Relaxed surfaces of CsRbSSeH2 (Pm)

Miller indices refer to the conventional cell with roughly a = 7.1 Å, b = 5.4 Å, c = 4.7 Å, beta = 104.0°. A slab's termination, or an adsorbate's site, needn't be the most stable one. Unless it was free, the lattice is the bulk crystal's, which may come from another functional.

A (011) slab (5 Cs, 10 H, 5 Rb, 5 S and 5 Se atoms), relaxed in r2SCAN+rVV10 with the first 14 atoms held:
30
Lattice="7.1209 0 0 -1.0245 7.0959 0 0 0 32.2866" pbc="T T F"
Cs 2.535 2.82 12.615
Se 2.227 6.375 12.624
H 3.835 0.132 13.669
H 4.458 4.882 15.142
Rb 5.754 2.042 16.009
S 5.13 5.62 16.046
Se 2.227 2.116 16.1
Cs 1.51 5.657 16.091
H 2.81 2.969 17.145
H 4.458 0.623 18.618
S 5.13 1.361 19.522
Rb 4.73 4.879 19.485
Cs 1.51 1.398 19.567
Se 1.202 4.953 19.576
H 5.762 6.536 8.319
Se 3.201 3.654 9.043
Cs 3.584 0.09 9.068
Rb -0.383 3.48 9.441
S -0.963 7.071 9.487
H 3.755 4.479 10.127
H 5.508 1.909 11.851
S 6.133 2.754 12.694
Rb 5.756 6.276 12.707
H 1.859 5.746 20.624
H 3.384 3.633 21.912
Rb 4.698 0.766 22.785
S 4.143 4.331 22.778
Se 1.132 0.742 23.088
Cs 0.54 4.3 23.211
H 1.483 1.224 24.429

A (100) slab (2 Cs, 4 H, 2 Rb, 2 S and 2 Se atoms), relaxed in r2SCAN+rVV10 with the first 6 atoms held:
12
Lattice="4.602 0 0 0 5.4975 0 0 0 28.7338" pbc="T T F"
Cs 3.784 0 12.531
Se 1.449 2.749 12.733
H 2.634 2.749 13.602
H 1.933 0 15.132
S 2.922 0 16.047
Rb 0.549 2.749 16.146
H 4.081 0 7.883
S 4.503 0 9.159
Rb 2.152 2.749 9.289
Cs 2.12 0 19.48
Se 4.39 2.749 19.551
H 0.852 2.749 20.561

A (111) slab (5 Cs, 10 H, 5 Rb, 5 S and 5 Se atoms), relaxed in r2SCAN+rVV10 with the first 12 atoms held:
30
Lattice="7.1695 0 0 -3.198 8.4085 0 0 0 29.4818" pbc="T T F"
H 3.371 3.6 12.435
S 1.079 6.49 12.541
Rb -2.46 6.602 12.551
Cs 4.74 1.223 14.017
Se 1.178 1.404 14.108
H -1.241 4.171 14.313
H 0.417 1.609 15.349
S 5.294 4.499 15.454
Rb 1.755 4.611 15.465
Cs -1.412 7.64 16.93
Se 2.195 7.822 17.022
H 2.974 2.18 17.226
Cs 3.687 5.423 8.12
Se 0.079 5.549 8.115
H 0.494 0.329 8.62
H -0.498 5.784 9.448
Rb 3.778 0.098 9.898
S -3.096 8.378 9.856
Cs 0.436 3.243 11.022
Se 4.045 3.44 11.137
H 1.76 6.053 11.464
S 2.248 2.645 18.258
Rb 5.91 2.743 18.342
H 1.46 8.072 18.269
H 6.382 0.279 19.796
Se -0.854 5.844 19.874
Cs 2.711 5.691 20.091
Rb 2.478 0.693 20.965
S 6.119 0.714 21.044
H -1.001 5.295 21.227

A (11-1) slab (5 Cs, 10 H, 5 Rb, 5 S and 5 Se atoms), relaxed in r2SCAN+rVV10 with the first 12 atoms held:
30
Lattice="7.1695 0 0 -1.9365 7.3175 0 0 0 31.4692" pbc="T T F"
H 4.911 0.021 12.806
S 4.277 1.128 13.236
Rb 0.738 1.205 13.153
Se 5.393 5.502 14.886
Cs 1.786 5.32 14.975
H 4.633 6.614 15.473
H 1.957 1.137 16.154
Rb 4.953 2.32 16.5
S 1.323 2.244 16.583
Se 2.439 6.618 18.234
Cs -1.168 6.435 18.323
H 3.615 0.412 18.821
Cs 0.245 2.962 8.105
Se 3.818 3.174 8.111
H 3.136 4.195 8.918
H 5.381 6.464 9.17
Rb 3.721 0.21 10.012
S 0.089 0.131 10.086
Se 1.224 4.317 11.406
Cs 4.791 4.195 11.534
H 0.436 5.409 11.999
H 6.102 2.169 19.629
S 5.408 3.32 19.706
Rb 1.922 3.361 19.701
Se 0.921 0.51 21.628
Cs 4.499 0.465 21.888
H 1.456 1.604 22.458
Rb -0.92 4.497 22.665
S 2.773 4.244 22.811
H 2.4 4.219 24.102
